Relaxed crystal structures

NbTe2 (P63/mmc), no spin, relaxed in r2SCAN+rVV10:
{"group": "P6_3/mmc", "cell": {"a": 3.698, "c": 13.541}, "sites": [["Nb", "2b", 0, 0, 0.25], ["Te", "4f", "1/3", "2/3", 0.1164]]}

AgHg2 (P63/mmc), relaxed in r2SCAN+rVV10:
{"group": "P6_3/mmc", "cell": {"a": 3.194, "c": 14.147}, "sites": [["Ag", "2b", 0, 0, 0.25], ["Hg", "4f", "1/3", "2/3", 0.0892]]}

K2Ba (P63/mmc), relaxed in r2SCAN+rVV10:
{"group": "P6_3/mmc", "cell": {"a": 4.652, "c": 22.852}, "sites": [["Ba", "2b", 0, 0, 0.25], ["K", "4f", "1/3", "2/3", 0.0857]]}

Na2Cd (P63/mmc), relaxed in r2SCAN+rVV10:
{"group": "P6_3/mmc", "cell": {"a": 3.404, "c": 17.03}, "sites": [["Cd", "2b", 0, 0, 0.25], ["Na", "4f", "1/3", "2/3", 0.094]]}

In2Se (P63/mmc), relaxed in r2SCAN+rVV10:
{"group": "P6_3/mmc", "cell": {"a": 4.126, "c": 11.16}, "sites": [["Se", "2b", 0, 0, 0.25], ["In", "4f", "1/3", "2/3", 0.0926]]}

Tl2Te (P63/mmc), relaxed in r2SCAN+rVV10:
{"group": "P6_3/mmc", "cell": {"a": 4.559, "c": 11.791}, "sites": [["Te", "2b", 0, 0, 0.25], ["Tl", "4f", "1/3", "2/3", 0.0936]]}

In2S (P63/mmc), relaxed in r2SCAN+rVV10:
{"group": "P6_3/mmc", "cell": {"a": 3.898, "c": 11.475}, "sites": [["S", "2b", 0, 0, 0.25], ["In", "4f", "1/3", "2/3", 0.0985]]}

Tl2S (P63/mmc), relaxed in r2SCAN:
{"group": "P6_3/mmc", "cell": {"a": 4.019, "c": 13.616}, "sites": [["S", "2b", 0, 0, 0.25], ["Tl", "4f", "1/3", "2/3", 0.1192]]}
